Relaxed structures: Fm-3m ScSb(100) on Fm-3m CaSe(100)

1 cell of ScSb(100) on 1 of CaSe(100), with [01-1] along [011]; the film is strained by +0.8% and +0.8% in the plane and −0.1% along its normal. The learned potential PET-MAD placed the film on the substrate, for up to three pairs of terminations. DFT then relaxed up to 6 Å on each side of the interface, with the rest of the substrate held and the rest of the film rigid, and the same atoms of each slab alone.

The interface (7 Ca, 4 Sb, 4 Sc and 7 Se atoms), relaxed in r2SCAN+rVV10:
22
Lattice="4.1864 0 0 0 4.1864 0 0 0 43.2" pbc="T T F"
Se 2.094 2.092 6.779
Ca 0.001 4.185 6.891
Ca 2.094 2.093 9.745
Se 4.185 4.186 9.786
Ca 0 0 12.724
Se 2.093 2.093 12.724
Se 0 0 15.684
Ca 2.093 2.093 15.684
Ca 0 0 18.644
Se 2.093 2.093 18.644
Se 0 0.001 21.579
Ca 2.093 2.094 21.61
Ca 0 0.001 24.504
Se 2.093 2.094 24.583
Sb 4.185 0.002 27.544
Sc 2.092 2.095 27.459
Sc 4.184 0.002 30.442
Sb 2.091 2.095 30.441
Sb 4.183 0.001 33.336
Sc 2.092 2.094 33.423
Sc 4.182 0.006 36.158
Sb 2.091 2.096 36.443

The strained slab of Fm-3m ScSb(100) alone (4 Sb and 4 Sc atoms), relaxed in r2SCAN+rVV10:
8
Lattice="4.1864 0 0 0 4.1864 0 0 0 22.4" pbc="T T F"
Sb 4.185 0.003 6.685
Sc 2.092 2.097 6.947
Sc 4.185 0.001 9.674
Sb 2.092 2.094 9.791
Sb 4.185 4.183 12.625
Sc 2.094 2.09 12.712
Sc 4.183 0.002 15.448
Sb 2.092 2.092 15.732
